Relaxed point defects in Zr3GeN (Cmcm)

Each is one defect in a periodic cell, named by the atoms that it adds and removes. Nearby atoms may have rearranged, and its site needn't be the most stable one. Unless it was free, the lattice is the bulk crystal's, which may come from another functional.

Cu in place of one Zr atom (CuGe12N12Zr35), relaxed in r2SCAN:
60
Lattice="-10.5022 0 0 5.2511 5.5848 8.6373 0 22.3393 17.2746" pbc="T T T"
N -10.498 0.019 0.015
Ge -5.247 2.774 2.154
Zr -7.003 4.144 3.859
Zr -3.491 4.143 3.86
Zr 0.004 4.153 3.887
Zr -5.247 4.982 6.477
Zr -1.758 4.955 6.48
Zr 1.767 4.955 6.48
Zr -7.015 7.036 8.193
Zr -3.479 7.036 8.193
Zr 0.004 7.045 8.2
N -1.745 5.607 8.646
N 1.753 5.606 8.646
Zr -1.755 9.748 9.071
Zr 1.763 9.748 9.071
Cu -5.246 9.201 9.262
Zr -6.987 11.778 10.749
Zr -3.507 11.778 10.749
Ge -3.493 8.376 10.793
Ge 3.501 8.377 10.793
Zr 0.004 11.83 10.793
Ge -8.733 13.937 10.791
Ge -5.247 13.908 10.781
Ge -1.761 13.937 10.791
Zr -7.002 15.308 12.513
Zr -3.492 15.308 12.513
Zr 0.004 15.305 12.513
N 0.004 11.175 12.948
N -3.495 11.173 12.954
N 3.503 11.174 12.955
N -8.75 16.751 12.984
N -1.744 16.751 12.984
Zr -5.247 12.623 13.386
Zr -1.758 12.622 13.393
Zr 1.766 12.621 13.393
Ge -3.501 14.003 15.124
Ge 0.004 13.961 15.101
Ge 3.509 14.003 15.124
Zr -5.247 16.117 15.112
Zr -1.738 16.1 15.152
Zr 1.746 16.1 15.152
Zr 0.004 18.086 16.848
Zr -6.959 18.257 16.816
Zr -3.535 18.257 16.816
N -1.894 16.868 17.23
N 1.902 16.868 17.23
N -5.247 16.788 17.263
Zr -5.247 20.915 17.73
Zr -1.739 20.909 17.718
Zr 1.748 20.909 17.718
Zr 0.004 22.976 19.449
Zr -7.002 22.997 19.451
Zr -3.492 22.997 19.451
N 0.004 22.344 21.592
Zr -1.753 23.797 22.044
Zr 1.761 23.797 22.044
Zr -5.247 23.776 22.06
Ge 0.004 25.21 23.712
Ge -3.517 25.179 23.759
Ge 3.525 25.179 23.759

Cu in place of one Ge atom (CuGe11N12Zr36), relaxed in r2SCAN:
60
Lattice="-10.5022 0 0 5.2511 5.5848 8.6373 0 22.3393 17.2746" pbc="T T T"
Ge -8.756 2.775 2.159
Ge -5.251 2.78 2.159
Ge -1.746 2.775 2.159
Zr -7.003 4.14 3.878
Zr -3.499 4.14 3.878
Zr 0 4.133 3.885
N -8.754 5.584 4.325
N -1.748 5.584 4.325
Zr -5.251 4.946 6.468
Zr -1.752 4.929 6.49
Zr 1.752 4.929 6.49
Zr -7 7.034 8.195
Zr -3.503 7.034 8.195
Zr 0 7.027 8.204
N -5.251 5.587 8.628
N 0 11.175 8.645
Zr -5.251 9.717 9.071
Zr -1.752 9.725 9.078
Zr 1.752 9.725 9.078
Zr -6.958 11.799 10.797
Zr -3.544 11.799 10.797
Zr 0 11.825 10.797
Ge -8.698 13.932 10.797
Ge -1.805 13.932 10.797
Cu -5.251 13.952 10.797
Zr -6.966 15.319 12.514
Zr -3.536 15.319 12.514
Zr 0 15.312 12.501
N 0 11.175 12.948
N -5.251 16.757 12.965
Zr -5.251 12.595 13.433
Zr -1.762 12.614 13.391
Zr 1.762 12.614 13.391
Ge -3.505 13.989 15.12
Ge 0 13.982 15.101
Ge 3.505 13.989 15.12
Zr -5.251 16.115 15.126
Zr -1.752 16.099 15.104
Zr 1.752 16.099 15.104
Zr -7.013 18.199 16.84
Zr -3.489 18.199 16.84
Zr 0 18.18 16.797
N -1.748 16.754 17.268
N 1.748 16.754 17.268
N -7.01 22.334 17.279
N -3.492 22.334 17.279
Zr -5.251 20.897 17.73
Zr -1.715 20.904 17.717
Zr 1.715 20.904 17.717
Zr -7.002 22.993 19.434
Zr -3.5 22.993 19.434
Zr 0 22.992 19.434
N -3.492 22.334 21.589
N 3.492 22.334 21.589
Zr -5.251 23.781 22.026
Zr -1.748 23.789 22.035
Zr 1.748 23.789 22.035
Ge -3.505 25.159 23.748
Ge 3.505 25.159 23.748
Ge 0 25.152 23.767

Cu in place of one N atom (CuGe12N11Zr36), relaxed in r2SCAN:
60
Lattice="-10.5022 0 0 5.2511 5.5848 8.6373 0 22.3393 17.2746" pbc="T T T"
N -6.95 0 0
N -3.552 0 0
Cu 0 0 0
Ge -8.726 2.798 2.166
Ge -1.776 2.798 2.166
Zr -7.01 4.138 3.874
Zr -3.492 4.138 3.874
Zr 0 4.125 3.865
Zr -5.251 4.833 6.319
Zr -1.732 4.923 6.463
Zr 1.732 4.923 6.463
Ge -5.251 8.348 6.521
Zr 0 7.041 8.173
Zr -7.203 7.125 8.172
Zr -3.299 7.125 8.172
N -6.996 11.17 8.637
N -3.506 11.17 8.637
N 0 11.17 8.637
Zr -5.251 9.713 9.096
Zr -1.754 9.721 9.063
Zr 1.754 9.721 9.063
Ge 0 8.367 10.783
Zr -6.982 11.813 10.797
Zr -3.521 11.813 10.797
Zr 0 11.777 10.788
Ge -8.786 13.883 10.843
Ge -1.716 13.883 10.843
Zr -7.014 15.301 12.512
Zr -3.488 15.301 12.512
Zr 0 15.316 12.528
N 0 11.191 12.921
N -3.505 11.17 12.954
N 3.505 11.17 12.954
N -5.251 16.733 12.99
N -8.756 16.754 12.958
N -1.747 16.754 12.958
Zr -5.251 12.608 13.384
Zr -1.763 12.623 13.4
Zr 1.763 12.623 13.4
Ge -3.535 14.041 15.069
Ge 3.535 14.041 15.069
Zr -5.251 16.147 15.123
Zr -1.731 16.111 15.115
Zr 1.731 16.111 15.115
Ge -5.251 19.557 15.129
Zr -7.005 18.203 16.848
Zr -3.497 18.203 16.848
Zr 0 18.211 16.816
Zr -1.952 20.799 17.74
Zr 1.952 20.799 17.74
Zr -5.251 20.883 17.739
Ge 0 19.576 19.391
Zr -6.983 23.001 19.449
Zr -3.519 23.001 19.449
Zr 0 23.091 19.593
Zr -5.251 23.799 22.047
Zr -1.759 23.786 22.038
Zr 1.759 23.786 22.038
Ge -3.475 25.126 23.746
Ge 3.475 25.126 23.746

One Zr vacancy (Ge12N12Zr35), relaxed in r2SCAN:
59
Lattice="-10.5022 0 0 5.2511 5.5848 8.6373 0 22.3393 17.2746" pbc="T T T"
Ge -5.251 2.761 2.148
Zr -7.019 4.124 3.853
Zr -3.483 4.124 3.853
Zr 0 4.14 3.924
N -8.753 5.578 4.322
N -1.749 5.578 4.322
Zr -5.251 4.972 6.471
Zr -1.766 4.95 6.484
Zr 1.766 4.95 6.484
Zr -7.008 7.03 8.188
Zr -3.494 7.03 8.188
Zr 0 7.036 8.203
N -1.759 5.61 8.65
N 1.759 5.61 8.65
N -5.251 5.618 8.654
Zr -1.752 9.746 9.074
Zr 1.752 9.746 9.074
Zr -7.008 11.78 10.749
Zr -3.494 11.78 10.749
Ge -3.56 8.378 10.777
Ge 3.56 8.378 10.777
Zr 0 11.818 10.79
Ge -8.735 13.934 10.784
Ge -5.251 13.901 10.78
Ge -1.767 13.934 10.784
Zr -7.009 15.296 12.514
Zr -3.493 15.296 12.514
Zr 0 15.295 12.506
N 0 11.153 12.936
N -8.753 16.74 12.98
N -5.251 16.746 12.965
N -1.749 16.74 12.98
Zr -5.251 12.61 13.376
Zr -1.76 12.6 13.371
Zr 1.76 12.6 13.371
Ge 0 13.932 15.068
Ge -3.5 13.988 15.123
Ge 3.5 13.988 15.123
Zr -5.251 16.1 15.116
Zr -1.739 16.084 15.147
Zr 1.739 16.084 15.147
Zr -6.971 18.246 16.818
Zr -3.531 18.246 16.818
Zr 0 18.069 16.852
N -1.877 16.833 17.232
N 1.877 16.833 17.232
N -5.251 16.776 17.262
Zr -5.251 20.91 17.728
Zr -1.742 20.905 17.713
Zr 1.742 20.905 17.713
Zr -7.015 22.999 19.454
Zr -3.488 22.999 19.454
Zr 0 22.955 19.462
Zr -1.755 23.783 22.047
Zr 1.755 23.783 22.047
Zr -5.251 23.76 22.056
Ge 0 25.196 23.726
Ge -3.521 25.166 23.757
Ge 3.521 25.166 23.757

One N vacancy (Ge12N11Zr36), relaxed in r2SCAN:
59
Lattice="-10.5022 0 0 5.2511 5.5848 8.6373 0 22.3393 17.2746" pbc="T T T"
N -6.955 0 0
N -3.547 0 0
Ge -8.746 2.772 2.172
Ge -5.251 2.785 2.163
Ge -1.757 2.772 2.172
Zr -6.996 4.145 3.902
Zr -3.506 4.145 3.902
Zr 0 4.14 3.869
N -8.752 5.589 4.324
N -1.751 5.589 4.324
N -5.251 5.581 4.362
Zr -1.735 4.935 6.472
Zr 1.735 4.935 6.472
Zr -5.251 4.95 6.524
Ge -5.251 8.333 6.536
Zr 0 7.036 8.187
Zr -7.126 7.067 8.207
Zr -3.376 7.067 8.207
N -6.994 11.17 8.637
N -3.508 11.17 8.637
N 0 11.17 8.637
Zr -5.251 9.705 9.083
Zr -1.76 9.717 9.065
Zr 1.76 9.717 9.065
Zr -6.984 11.821 10.799
Zr -3.518 11.821 10.799
Zr 0 11.786 10.804
Ge -8.766 13.91 10.811
Ge -1.736 13.91 10.811
Zr -7.006 15.299 12.514
Zr -3.496 15.299 12.514
Zr 0 15.305 12.517
Zr -5.251 12.619 13.395
Zr -1.755 12.626 13.398
Zr 1.755 12.626 13.398
Ge -3.515 14.014 15.101
Ge 3.515 14.014 15.101
Zr -5.251 16.138 15.108
Zr -1.733 16.103 15.113
Zr 1.733 16.103 15.113
Zr -7.011 18.207 16.847
Zr -3.492 18.207 16.847
Zr 0 18.219 16.829
Zr -5.251 20.888 17.725
Zr -1.875 20.857 17.705
Zr 1.875 20.857 17.705
Ge 0 19.591 19.375
Zr -6.986 22.989 19.44
Zr -3.516 22.989 19.44
Zr 0 22.974 19.388
N -3.5 22.336 21.588
N 0 22.343 21.55
N 3.5 22.336 21.588
Zr -5.251 23.784 22.043
Zr -1.745 23.779 22.01
Zr 1.745 23.779 22.01
Ge 0 25.139 23.748
Ge -3.495 25.152 23.74
Ge 3.495 25.152 23.74
